Relaxed structures from a DFT study of Al substituting for Cu at the (101)[010] symmetric tilt grain boundary in θ-CuAl2

They can include metastable forms and reference structures, such as a clean host or a free molecule. Learned potentials proposed many of the starting structures, and made any amorphous part.

A periodic cell (Al113Cu55), relaxed in r2SCAN with the first 28 atoms held:
168
Lattice="9.0021 -3.8423 0 6.0014 7.6847 0 0 0 26.5595" pbc="T T T"
Cu 6.043 -1.487 0
Al 4.078 0.1 0
Al 10.079 0.101 0
Al 1.006 0.968 0
Al 7.007 0.969 0
Cu 3.042 2.355 0
Cu 9.043 2.356 0
Al 7.079 3.943 0
Al 13.08 3.943 0
Al 4.006 4.811 0
Al 10.007 4.811 0
Cu 6.042 6.198 0
Al 8.067 -1.391 1.569
Al 5.066 2.451 1.569
Al 11.068 2.452 1.569
Al 8.067 6.294 1.569
Cu 8.968 -3.787 1.955
Cu 5.968 0.055 1.955
Cu 11.969 0.055 1.955
Cu 8.968 3.897 1.955
Cu 8.968 -3.787 24.604
Cu 5.968 0.055 24.604
Cu 11.969 0.055 24.604
Cu 8.968 3.897 24.604
Al 8.067 -1.391 24.991
Al 5.066 2.451 24.991
Al 11.068 2.452 24.991
Al 8.067 6.294 24.991
Al 2.099 1.589 2.366
Al 8.102 1.588 2.366
Al 5.101 5.431 2.364
Al 11.102 5.431 2.365
Al 3.967 0.082 3.501
Al 9.968 0.079 3.503
Al 6.967 3.924 3.502
Al 12.969 3.922 3.503
Cu 9.002 -2.254 3.813
Cu 6.003 1.59 3.81
Cu 12.004 1.587 3.81
Cu 9.002 5.431 3.809
Al 6.961 -0.756 4.172
Al 3.96 3.083 4.171
Al 9.959 3.083 4.17
Al 6.96 6.926 4.171
Al 2.05 1.588 5.361
Al 8.05 1.589 5.364
Al 5.051 5.431 5.363
Al 11.05 5.43 5.358
Cu 3.005 -0.761 5.693
Cu 9.006 -0.76 5.699
Cu 6.006 3.084 5.696
Cu 12.005 3.079 5.693
Al 8.056 -3.106 6.036
Al 5.052 0.742 6.029
Al 11.056 0.738 6.038
Al 8.052 4.585 6.036
Al 6.958 -0.751 7.22
Al 3.967 3.089 7.226
Al 9.958 3.083 7.222
Al 6.964 6.93 7.234
Cu 3.011 0.743 7.564
Cu 9.011 0.745 7.573
Cu 6.013 4.593 7.571
Cu 12.011 4.585 7.561
Al 3.955 -1.608 7.9
Al 9.972 -1.604 7.898
Al 6.968 2.242 7.906
Al 12.971 2.241 7.905
Al 8.055 -3.088 9.092
Al 5.06 0.744 9.084
Al 11.057 0.745 9.096
Al 8.053 4.584 9.095
Cu 5.995 -1.591 9.434
Cu 3.034 2.242 9.441
Cu 9.012 2.232 9.466
Cu 6.008 6.096 9.468
Al 11.026 3.75 9.741
Al 2.039 -0.093 9.768
Al 8.036 -0.102 9.767
Al 5.057 3.755 9.761
Al 9.965 -1.578 10.837
Al 3.896 -1.603 10.908
Al 6.905 2.227 10.907
Al 12.894 2.251 10.901
Cu 6.035 -0.084 11.325
Cu 3.055 3.778 11.311
Cu 9.044 3.755 11.325
Cu 6.015 7.649 11.353
Al 6.764 -2.571 11.622
Al 9.915 1.335 11.723
Al 3.94 1.36 11.672
Al 6.979 5.221 11.668
Al 8.897 -2.381 13.281
Al 5.018 -1.019 13.285
Al 11.11 -1.023 13.284
Al 2.028 -0.172 13.314
Al 7.848 -0.006 13.301
Cu 11.958 1.449 13.285
Cu 5.913 1.48 13.285
Al 7.974 2.871 13.283
Al 4.928 3.705 13.302
Al 10.91 3.678 13.296
Cu 8.974 5.274 13.286
Al 5.101 6.492 13.284
Al 9.913 1.331 14.848
Al 6.766 -2.572 14.948
Al 3.939 1.357 14.899
Al 6.97 5.21 14.902
Cu 6.031 -0.082 15.25
Cu 9.04 3.756 15.248
Cu 6.012 7.651 15.22
Cu 3.051 3.78 15.263
Al 3.896 -1.601 15.659
Al 9.965 -1.575 15.727
Al 6.906 2.23 15.659
Al 12.895 2.256 15.665
Al 2.039 -0.092 16.794
Al 8.036 -0.101 16.797
Al 5.057 3.757 16.802
Al 11.027 3.75 16.824
Cu 5.996 -1.589 17.136
Cu 3.034 2.245 17.128
Cu 9.012 2.233 17.103
Cu 6.009 6.099 17.101
Al 8.052 -3.086 17.477
Al 5.057 0.745 17.486
Al 11.055 0.749 17.475
Al 8.051 4.587 17.474
Al 3.958 -1.606 18.667
Al 9.973 -1.601 18.668
Al 6.97 2.246 18.66
Al 12.974 2.247 18.662
Cu 3.009 0.742 19
Cu 9.009 0.745 18.992
Cu 6.011 4.593 18.993
Cu 12.01 4.585 19.004
Al 6.962 -0.753 19.346
Al 3.968 3.091 19.342
Al 9.961 3.084 19.345
Al 6.965 6.93 19.333
Al 8.052 -3.107 20.529
Al 5.048 0.741 20.534
Al 11.051 0.741 20.527
Al 8.049 4.584 20.527
Cu 3.005 -0.761 20.872
Cu 9.007 -0.759 20.866
Cu 6.005 3.085 20.869
Cu 12.006 3.08 20.872
Al 2.046 1.584 21.203
Al 8.046 1.587 21.199
Al 5.047 5.43 21.2
Al 11.046 5.426 21.205
Al 6.962 -0.758 22.388
Al 3.961 3.084 22.388
Al 9.962 3.083 22.39
Al 6.96 6.925 22.389
Cu 9.001 -2.255 22.75
Cu 6.001 1.589 22.752
Cu 12.002 1.586 22.753
Cu 9.001 5.429 22.753
Al 3.965 0.08 23.065
Al 9.966 0.079 23.061
Al 6.964 3.923 23.064
Al 12.968 3.921 23.062
Al 2.099 1.586 24.196
Al 8.101 1.585 24.197
Al 5.1 5.428 24.198
Al 11.103 5.428 24.197

A periodic cell (Al113Cu55), relaxed in r2SCAN with the first 28 atoms held:
168
Lattice="9.0021 -3.8423 0 6.0014 7.6847 0 0 0 26.5595" pbc="T T T"
Cu 6.043 -1.487 0
Al 4.078 0.1 0
Al 10.079 0.101 0
Al 1.006 0.968 0
Al 7.007 0.969 0
Cu 3.042 2.355 0
Cu 9.043 2.356 0
Al 7.079 3.943 0
Al 13.08 3.943 0
Al 4.006 4.811 0
Al 10.007 4.811 0
Cu 6.042 6.198 0
Al 8.067 -1.391 1.569
Al 5.066 2.451 1.569
Al 11.068 2.452 1.569
Al 8.067 6.294 1.569
Cu 8.968 -3.787 1.955
Cu 5.968 0.055 1.955
Cu 11.969 0.055 1.955
Cu 8.968 3.897 1.955
Cu 8.968 -3.787 24.604
Cu 5.968 0.055 24.604
Cu 11.969 0.055 24.604
Cu 8.968 3.897 24.604
Al 8.067 -1.391 24.991
Al 5.066 2.451 24.991
Al 11.068 2.452 24.991
Al 8.067 6.294 24.991
Al 2.102 1.589 2.365
Al 8.105 1.588 2.365
Al 5.105 5.431 2.362
Al 11.103 5.432 2.363
Al 3.971 0.085 3.503
Al 9.975 0.087 3.505
Al 6.971 3.925 3.505
Al 12.975 3.928 3.495
Cu 9.01 -2.247 3.811
Cu 6.008 1.594 3.81
Cu 12.01 1.591 3.807
Cu 9.005 5.434 3.81
Al 6.974 -0.747 4.171
Al 3.964 3.088 4.172
Al 9.966 3.088 4.17
Al 6.967 6.933 4.172
Al 11.06 5.441 5.344
Al 2.056 1.593 5.367
Al 8.058 1.598 5.372
Al 5.055 5.434 5.359
Cu 3.013 -0.754 5.697
Cu 9.023 -0.745 5.699
Cu 6.01 3.086 5.699
Cu 12.018 3.092 5.683
Al 8.078 -3.095 6.025
Al 5.06 0.746 6.035
Al 11.066 0.755 6.04
Al 8.06 4.587 6.034
Al 6.99 -0.722 7.219
Al 3.964 3.093 7.231
Al 9.974 3.108 7.22
Al 6.971 6.935 7.232
Cu 12.054 4.624 7.528
Cu 3.022 0.751 7.575
Cu 9.035 0.77 7.585
Cu 6.007 4.594 7.57
Al 3.997 -1.594 7.891
Al 9.982 -1.584 7.91
Al 12.98 2.248 7.893
Al 6.989 2.254 7.917
Al 8.081 -3.09 9.097
Al 5.074 0.762 9.095
Al 11.07 0.759 9.117
Al 8.046 4.629 9.058
Cu 6.058 -1.573 9.443
Cu 3.021 2.252 9.464
Cu 9.043 2.288 9.502
Cu 6.016 6.086 9.47
Al 11.19 3.753 9.649
Al 2.011 -0.061 9.756
Al 8.073 -0.067 9.772
Al 5.053 3.749 9.767
Al 3.957 -1.456 10.834
Al 9.914 -1.61 10.916
Al 6.883 2.227 10.927
Al 12.917 2.221 10.925
Cu 6.068 -0.082 11.347
Cu 3.058 3.759 11.342
Cu 6.036 7.615 11.341
Al 9.212 3.777 11.372
Al 6.915 -2.503 11.711
Al 3.933 1.36 11.712
Al 6.86 5.203 11.73
Al 9.865 1.178 11.766
Cu 8.958 -2.382 13.292
Al 5.004 -1.034 13.287
Al 11.025 -1.038 13.295
Al 1.913 -0.143 13.3
Cu 5.916 1.438 13.308
Cu 11.927 1.455 13.288
Al 7.879 2.863 13.344
Al 13.955 2.882 13.297
Al 4.903 3.712 13.34
Cu 8.955 5.279 13.281
Al 7.892 -0.145 13.359
Al 10.997 3.718 13.632
Al 6.974 -2.449 14.902
Al 3.904 1.335 14.883
Al 9.895 1.33 14.873
Al 6.906 5.205 14.87
Cu 6.014 -0.082 15.261
Cu 3.022 3.757 15.256
Cu 8.992 3.757 15.271
Cu 6.037 7.598 15.252
Al 3.893 -1.614 15.666
Al 9.901 -1.613 15.66
Al 6.874 2.217 15.711
Al 12.896 2.227 15.66
Al 2.03 -0.106 16.803
Al 8.032 -0.114 16.804
Al 5.016 3.746 16.807
Al 11.027 3.738 16.789
Cu 5.994 -1.612 17.12
Cu 2.993 2.229 17.117
Cu 8.994 2.224 17.121
Cu 5.992 6.075 17.115
Al 8.037 -3.111 17.477
Al 5.033 0.733 17.484
Al 11.035 0.733 17.47
Al 8.032 4.579 17.48
Al 3.949 -1.613 18.664
Al 9.952 -1.614 18.663
Al 6.951 2.229 18.672
Al 12.951 2.227 18.664
Cu 2.991 0.734 18.998
Cu 8.995 0.731 18.999
Cu 5.993 4.578 18.997
Cu 11.993 4.573 18.994
Al 6.949 -0.768 19.341
Al 3.949 3.077 19.339
Al 9.95 3.075 19.337
Al 6.95 6.92 19.34
Al 8.037 -3.11 20.528
Al 5.038 0.733 20.529
Al 11.041 0.731 20.527
Al 8.04 4.575 20.527
Cu 2.993 -0.766 20.871
Cu 8.995 -0.768 20.871
Cu 5.994 3.077 20.871
Cu 11.994 3.075 20.869
Al 2.036 1.581 21.203
Al 8.038 1.58 21.203
Al 5.036 5.424 21.201
Al 11.039 5.423 21.2
Al 6.952 -0.765 22.389
Al 3.953 3.079 22.389
Al 9.953 3.078 22.389
Al 6.952 6.92 22.389
Cu 8.995 -2.259 22.752
Cu 5.994 1.584 22.752
Cu 11.995 1.583 22.751
Cu 8.995 5.426 22.752
Al 3.96 0.076 23.064
Al 9.961 0.074 23.065
Al 6.96 3.918 23.063
Al 12.961 3.917 23.063
Al 2.096 1.585 24.197
Al 8.098 1.586 24.196
Al 5.097 5.427 24.196
Al 11.099 5.428 24.196

A slab (Al113Cu55), relaxed in r2SCAN with the first 28 atoms held:
168
Lattice="9.0021 -3.8423 0 6.0014 7.6847 0 0 0 38.04" pbc="T T F"
Cu 5.957 0.001 16.125
Cu 11.958 0.001 16.125
Cu 8.958 3.843 16.125
Cu 14.96 3.843 16.125
Al 8.061 -1.443 16.526
Al 5.061 2.399 16.526
Al 11.062 2.399 16.526
Al 8.061 6.241 16.526
Cu 6.03 -1.553 18.077
Al 4.078 0.04 18.078
Al 10.079 0.041 18.078
Al 1.004 0.894 18.084
Al 7.005 0.895 18.084
Cu 3.03 2.289 18.077
Cu 9.031 2.29 18.077
Al 7.079 3.883 18.078
Al 13.08 3.883 18.078
Al 4.005 4.737 18.084
Al 10.006 4.737 18.084
Cu 6.03 6.132 18.077
Al 8.042 -1.456 19.645
Al 5.041 2.386 19.645
Al 11.043 2.386 19.645
Al 8.042 6.228 19.645
Cu 5.951 -0.002 20.035
Cu 11.953 -0.001 20.035
Cu 8.952 3.841 20.035
Cu 14.954 3.84 20.035
Al 7.315 -2.092 6.5
Al 10.315 1.75 6.499
Al 4.314 1.752 6.499
Al 7.315 5.594 6.499
Cu 5.969 -0.02 6.763
Cu 11.97 -0.02 6.762
Cu 8.969 3.823 6.763
Cu 14.971 3.823 6.762
Al 3.991 -1.562 7.146
Al 9.993 -1.562 7.145
Al 6.991 2.28 7.147
Al 12.993 2.28 7.145
Al 2.008 -0.073 8.305
Al 8.011 -0.074 8.305
Al 5.009 3.77 8.305
Al 11.011 3.769 8.305
Cu 5.996 -1.615 8.654
Cu 2.995 2.228 8.655
Cu 8.997 2.228 8.655
Cu 5.996 6.07 8.654
Al 8.014 -3.139 9.007
Al 5.014 0.704 9.007
Al 11.015 0.703 9.007
Al 8.014 4.546 9.007
Al 3.955 -1.639 10.18
Al 9.956 -1.639 10.18
Al 6.955 2.203 10.18
Al 12.956 2.203 10.18
Cu 2.979 0.695 10.529
Cu 8.98 0.695 10.53
Cu 5.979 4.538 10.529
Cu 11.981 4.538 10.53
Al 6.944 -0.798 10.856
Al 3.943 3.044 10.856
Al 9.945 3.044 10.857
Al 6.944 6.886 10.856
Al 8.026 -3.152 12.046
Al 5.026 0.69 12.046
Al 11.027 0.69 12.046
Al 8.026 4.532 12.046
Cu 2.982 -0.809 12.397
Cu 8.984 -0.809 12.397
Cu 5.983 3.034 12.397
Cu 11.984 3.034 12.397
Al 2.023 1.54 12.721
Al 8.025 1.54 12.722
Al 5.024 5.383 12.72
Al 11.026 5.383 12.721
Al 6.94 -0.812 13.909
Al 3.939 3.031 13.908
Al 9.94 3.03 13.909
Al 6.939 6.873 13.909
Cu 8.983 -2.308 14.271
Cu 5.981 1.535 14.271
Cu 11.983 1.535 14.271
Cu 8.982 5.377 14.271
Al 3.949 0.022 14.592
Al 9.951 0.022 14.592
Al 6.95 3.864 14.591
Al 12.952 3.864 14.592
Al 2.083 1.532 15.72
Al 8.084 1.532 15.72
Al 5.084 5.375 15.72
Al 11.085 5.375 15.72
Al 2.079 1.533 20.449
Al 5.08 5.375 20.45
Al 8.08 1.534 20.45
Al 11.08 5.375 20.451
Al 3.943 0.03 21.577
Al 9.947 0.027 21.574
Al 6.946 3.87 21.577
Al 12.947 3.867 21.573
Cu 8.982 -2.309 21.889
Cu 5.981 1.535 21.892
Cu 11.984 1.531 21.893
Cu 8.981 5.377 21.895
Al 6.94 -0.812 22.25
Al 9.944 3.031 22.247
Al 6.942 6.874 22.247
Al 3.941 3.03 22.251
Al 2.029 1.533 23.437
Al 8.032 1.534 23.432
Al 5.035 5.377 23.435
Al 11.033 5.374 23.433
Cu 2.982 -0.812 23.779
Cu 8.985 -0.815 23.769
Cu 5.986 3.031 23.777
Cu 11.987 3.024 23.773
Al 8.034 -3.16 24.113
Al 5.029 0.689 24.12
Al 11.034 0.68 24.119
Al 8.03 4.53 24.125
Al 6.948 -0.811 25.301
Al 3.95 3.033 25.313
Al 9.949 3.032 25.307
Al 6.941 6.88 25.319
Cu 2.982 0.691 25.646
Cu 8.985 0.686 25.634
Cu 5.986 4.54 25.644
Cu 11.993 4.526 25.632
Al 3.948 -1.661 25.984
Al 9.947 -1.653 25.985
Al 6.95 2.192 25.986
Al 12.956 2.191 25.992
Al 8.044 -3.147 27.179
Al 5.04 0.697 27.154
Al 11.036 0.689 27.158
Al 8.031 4.539 27.173
Cu 6.004 -1.656 27.487
Cu 3 2.194 27.51
Cu 9.006 2.185 27.501
Cu 6.001 6.045 27.528
Al 8.046 -0.164 27.844
Al 2.024 -0.144 27.849
Al 11.042 3.684 27.843
Al 5.037 3.697 27.853
Al 3.973 -1.658 29.002
Al 6.97 2.195 29.02
Al 12.977 2.207 29.029
Al 9.982 -1.641 29.066
Cu 5.996 -0.121 29.347
Cu 2.99 3.715 29.381
Cu 8.988 3.712 29.37
Cu 5.994 7.6 29.443
Al 6.949 -2.433 29.713
Al 4.018 1.43 29.722
Al 9.977 1.415 29.708
Al 6.96 5.249 29.742
Al 2.135 -0.149 30.75
Al 7.97 -0.006 30.853
Al 4.987 3.777 30.914
Al 10.992 3.767 30.886
Cu 6.005 1.473 31.276
Cu 11.988 1.469 31.256
Cu 9.039 5.282 31.266
Al 4.762 -0.671 31.513
Al 7.665 3.239 31.534
Al 8.998 -2.435 31.611
Al 10.691 -0.506 31.561
Al 13.619 3.129 31.557

A slab (Al113Cu55), relaxed in r2SCAN with the first 28 atoms held:
168
Lattice="9.0021 -3.8423 0 6.0014 7.6847 0 0 0 38.04" pbc="T T F"
Cu 5.957 0.001 16.125
Cu 11.958 0.001 16.125
Cu 8.958 3.843 16.125
Cu 14.96 3.843 16.125
Al 8.061 -1.443 16.526
Al 5.061 2.399 16.526
Al 11.062 2.399 16.526
Al 8.061 6.241 16.526
Cu 6.03 -1.553 18.077
Al 4.078 0.04 18.078
Al 10.079 0.041 18.078
Al 1.004 0.894 18.084
Al 7.005 0.895 18.084
Cu 3.03 2.289 18.077
Cu 9.031 2.29 18.077
Al 7.079 3.883 18.078
Al 13.08 3.883 18.078
Al 4.005 4.737 18.084
Al 10.006 4.737 18.084
Cu 6.03 6.132 18.077
Al 8.042 -1.456 19.645
Al 5.041 2.386 19.645
Al 11.043 2.386 19.645
Al 8.042 6.228 19.645
Cu 5.951 -0.002 20.035
Cu 11.953 -0.001 20.035
Cu 8.952 3.841 20.035
Cu 14.954 3.84 20.035
Al 10.492 1.836 6.344
Al 7.239 -2.203 6.46
Al 4.213 1.651 6.469
Al 7.276 5.547 6.481
Cu 5.927 -0.084 6.705
Cu 2.974 3.785 6.717
Cu 8.948 3.771 6.74
Cu 5.992 7.649 6.731
Al 6.877 2.234 6.992
Al 3.955 -1.606 7.131
Al 9.984 -1.597 7.119
Al 13.069 2.247 7.061
Al 7.942 -0.202 8.268
Al 2.001 -0.106 8.301
Al 5.004 3.732 8.291
Al 11.13 3.768 8.254
Cu 5.964 -1.634 8.646
Cu 2.992 2.192 8.637
Al 8.998 2.192 8.553
Cu 5.973 6.064 8.651
Al 8.012 -3.148 8.993
Al 4.996 0.675 8.975
Al 11.107 0.652 8.971
Al 7.974 4.609 9.016
Al 3.941 -1.65 10.179
Al 9.944 -1.64 10.158
Al 6.863 2.193 10.203
Al 12.949 2.204 10.184
Cu 2.966 0.684 10.525
Cu 8.978 0.724 10.467
Cu 5.96 4.53 10.529
Cu 11.975 4.531 10.532
Al 6.931 -0.792 10.845
Al 3.931 3.03 10.854
Al 9.955 3.072 10.911
Al 6.926 6.883 10.862
Al 8.022 -3.145 12.043
Al 5.017 0.683 12.043
Al 11.025 0.691 12.028
Al 8.006 4.535 12.05
Cu 2.976 -0.814 12.396
Cu 8.98 -0.796 12.369
Cu 5.966 3.035 12.41
Cu 11.991 3.03 12.407
Al 2.014 1.542 12.708
Al 8.027 1.545 12.703
Al 5.022 5.382 12.727
Al 11.024 5.382 12.724
Al 6.945 -0.81 13.903
Al 3.93 3.022 13.914
Al 9.94 3.026 13.915
Al 6.939 6.876 13.911
Cu 8.981 -2.302 14.263
Cu 5.984 1.531 14.271
Cu 11.983 1.532 14.274
Cu 8.979 5.375 14.272
Al 3.948 0.021 14.59
Al 9.95 0.023 14.576
Al 6.946 3.863 14.598
Al 12.953 3.868 14.592
Al 2.078 1.535 15.715
Al 8.087 1.529 15.721
Al 5.082 5.376 15.724
Al 11.083 5.376 15.72
Al 2.08 1.534 20.449
Al 8.081 1.533 20.449
Al 5.08 5.376 20.449
Al 11.081 5.375 20.449
Al 3.947 0.029 21.574
Al 9.948 0.029 21.575
Al 6.947 3.872 21.575
Al 12.949 3.872 21.575
Cu 8.985 -2.308 21.893
Cu 5.985 1.534 21.893
Cu 11.986 1.534 21.893
Cu 8.985 5.376 21.893
Al 6.946 -0.811 22.249
Al 3.945 3.031 22.249
Al 9.946 3.031 22.25
Al 6.946 6.874 22.249
Al 2.038 1.533 23.433
Al 8.039 1.533 23.433
Al 5.039 5.375 23.433
Al 11.04 5.375 23.432
Cu 2.992 -0.814 23.774
Cu 8.993 -0.814 23.775
Cu 5.992 3.028 23.774
Cu 11.994 3.028 23.775
Al 8.04 -3.157 24.12
Al 5.04 0.686 24.12
Al 11.041 0.685 24.12
Al 8.04 4.527 24.12
Al 6.955 -0.808 25.311
Al 3.954 3.035 25.311
Al 9.956 3.034 25.31
Al 6.955 6.876 25.31
Cu 2.993 0.69 25.638
Cu 8.995 0.69 25.638
Cu 5.994 4.532 25.638
Cu 11.995 4.533 25.638
Al 3.958 -1.653 25.986
Al 9.96 -1.653 25.986
Al 6.959 2.189 25.986
Al 12.96 2.189 25.986
Al 8.047 -3.146 27.166
Al 5.046 0.695 27.166
Al 11.048 0.695 27.166
Al 8.047 4.538 27.166
Cu 6.009 -1.655 27.506
Cu 3.009 2.187 27.506
Cu 9.01 2.187 27.506
Cu 6.009 6.029 27.506
Al 2.041 -0.155 27.848
Al 8.042 -0.155 27.849
Al 5.042 3.687 27.849
Al 11.043 3.687 27.849
Al 3.982 -1.654 29.033
Al 9.984 -1.654 29.032
Al 6.983 2.188 29.033
Al 12.984 2.188 29.032
Cu 5.997 -0.125 29.372
Cu 2.997 3.717 29.371
Cu 8.998 3.717 29.371
Cu 5.998 7.56 29.371
Al 6.981 -2.43 29.731
Al 3.98 1.413 29.732
Al 9.982 1.413 29.731
Al 6.98 5.254 29.731
Al 2.001 -0.081 30.884
Al 8.003 -0.081 30.884
Al 5.002 3.761 30.885
Al 11.003 3.761 30.885
Cu 9.026 -2.379 31.267
Cu 6.025 1.463 31.267
Cu 12.026 1.464 31.267
Cu 9.026 5.306 31.267
Al 4.68 -0.603 31.532
Al 10.682 -0.603 31.532
Al 7.681 3.239 31.532
Al 13.684 3.238 31.531

A slab (Al113Cu55), relaxed in r2SCAN with the first 28 atoms held:
168
Lattice="9.0021 -3.8423 0 6.0014 7.6847 0 0 0 38.04" pbc="T T F"
Cu 5.957 0.001 16.125
Cu 11.958 0.001 16.125
Cu 8.958 3.843 16.125
Cu 14.96 3.843 16.125
Al 8.061 -1.443 16.526
Al 5.061 2.399 16.526
Al 11.062 2.399 16.526
Al 8.061 6.241 16.526
Cu 6.03 -1.553 18.077
Al 4.078 0.04 18.078
Al 10.079 0.041 18.078
Al 1.004 0.894 18.084
Al 7.005 0.895 18.084
Cu 3.03 2.289 18.077
Cu 9.031 2.29 18.077
Al 7.079 3.883 18.078
Al 13.08 3.883 18.078
Al 4.005 4.737 18.084
Al 10.006 4.737 18.084
Cu 6.03 6.132 18.077
Al 8.042 -1.456 19.645
Al 5.041 2.386 19.645
Al 11.043 2.386 19.645
Al 8.042 6.228 19.645
Cu 5.951 -0.002 20.035
Cu 11.953 -0.001 20.035
Cu 8.952 3.841 20.035
Cu 14.954 3.84 20.035
Al 2.346 0.239 5.806
Al 7.278 -2.154 6.492
Al 4.401 1.782 6.468
Al 10.336 1.754 6.489
Al 7.274 5.483 6.507
Cu 6.032 7.66 6.68
Cu 6.026 -0.039 6.757
Cu 11.985 0.007 6.792
Cu 8.993 3.8 6.763
Al 3.987 -1.592 7.142
Al 7.033 2.261 7.086
Al 13.01 2.311 7.13
Al 9.974 -1.548 7.189
Al 8.006 -0.093 8.318
Al 5.035 3.763 8.289
Al 11.029 3.751 8.304
Al 1.998 -0.135 8.471
Cu 5.989 -1.623 8.641
Cu 3.023 2.207 8.634
Cu 9.008 2.214 8.646
Cu 6.005 6.066 8.632
Al 8.023 -3.144 8.993
Al 5.031 0.696 8.988
Al 11.027 0.701 9.024
Al 8.038 4.534 9.022
Al 3.964 -1.64 10.186
Al 9.966 -1.646 10.179
Al 6.952 2.195 10.155
Al 12.973 2.202 10.18
Cu 8.98 0.688 10.522
Cu 5.992 4.534 10.518
Cu 11.982 4.537 10.525
Cu 3.003 0.709 10.555
Al 3.955 3.048 10.848
Al 6.946 -0.801 10.854
Al 9.951 3.035 10.858
Al 6.929 6.868 10.904
Al 8.026 -3.152 12.041
Al 11.032 0.686 12.035
Al 8.036 4.525 12.047
Al 5.04 0.689 12.054
Cu 2.992 -0.813 12.402
Cu 8.992 -0.813 12.396
Cu 5.989 3.029 12.386
Cu 11.991 3.03 12.394
Al 2.029 1.538 12.732
Al 8.032 1.536 12.716
Al 5.034 5.38 12.721
Al 11.032 5.372 12.728
Al 6.946 -0.809 13.906
Al 3.949 3.028 13.913
Al 9.945 3.024 13.911
Al 6.944 6.867 13.918
Cu 8.985 -2.311 14.269
Cu 5.99 1.536 14.269
Cu 11.989 1.531 14.268
Cu 8.987 5.372 14.272
Al 3.954 0.026 14.592
Al 9.951 0.024 14.589
Al 6.951 3.867 14.586
Al 12.953 3.862 14.586
Al 2.085 1.534 15.722
Al 8.085 1.533 15.721
Al 5.087 5.373 15.722
Al 11.087 5.374 15.721
Al 5.082 5.375 20.448
Al 11.082 5.374 20.449
Al 2.08 1.533 20.45
Al 8.081 1.535 20.451
Al 3.948 0.029 21.578
Al 9.949 0.03 21.577
Al 6.95 3.87 21.574
Al 12.95 3.875 21.578
Cu 8.986 -2.306 21.892
Cu 5.984 1.535 21.892
Cu 11.987 1.534 21.893
Cu 8.986 5.374 21.896
Al 6.948 -0.811 22.248
Al 9.945 3.029 22.249
Al 6.948 6.875 22.248
Al 3.942 3.028 22.251
Al 2.033 1.529 23.436
Al 8.04 1.53 23.433
Al 5.042 5.373 23.432
Al 11.043 5.375 23.43
Cu 2.994 -0.816 23.776
Cu 8.994 -0.816 23.784
Cu 5.993 3.024 23.774
Cu 11.994 3.03 23.775
Al 8.041 -3.155 24.12
Al 5.041 0.686 24.119
Al 11.045 0.686 24.122
Al 8.046 4.522 24.119
Al 6.952 -0.804 25.314
Al 3.958 3.033 25.313
Al 9.964 3.033 25.315
Al 6.954 6.875 25.302
Cu 2.996 0.691 25.636
Cu 9.002 0.688 25.643
Cu 6 4.529 25.632
Cu 11.997 4.538 25.64
Al 9.955 -1.666 25.999
Al 3.963 -1.647 25.989
Al 6.97 2.189 25.982
Al 12.971 2.193 25.976
Al 8.053 -3.147 27.179
Al 5.05 0.696 27.17
Al 11.062 0.69 27.153
Al 8.049 4.541 27.163
Cu 6.009 -1.648 27.512
Cu 3.006 2.18 27.509
Cu 9.016 2.19 27.506
Cu 6.015 6.029 27.501
Al 2.029 -0.15 27.842
Al 5.043 3.673 27.841
Al 8.057 -0.171 27.857
Al 11.037 3.712 27.853
Al 3.98 -1.627 29.031
Al 6.992 2.191 29.028
Al 12.973 2.174 28.959
Al 9.984 -1.689 29.127
Cu 6.012 -0.128 29.391
Cu 2.984 3.714 29.368
Cu 9.006 3.737 29.373
Cu 6.008 7.579 29.406
Al 7.065 -2.408 29.72
Al 3.984 1.436 29.745
Al 10.033 1.467 29.694
Al 6.967 5.25 29.724
Al 2.037 -0.112 30.777
Al 8.022 0.021 30.846
Al 4.998 3.783 30.875
Al 11.067 3.798 30.882
Cu 12.019 1.473 31.245
Cu 6.012 1.487 31.271
Cu 9.055 5.297 31.267
Al 13.777 3.103 31.411
Al 4.686 -0.594 31.545
Al 10.585 -0.52 31.522
Al 7.67 3.261 31.532
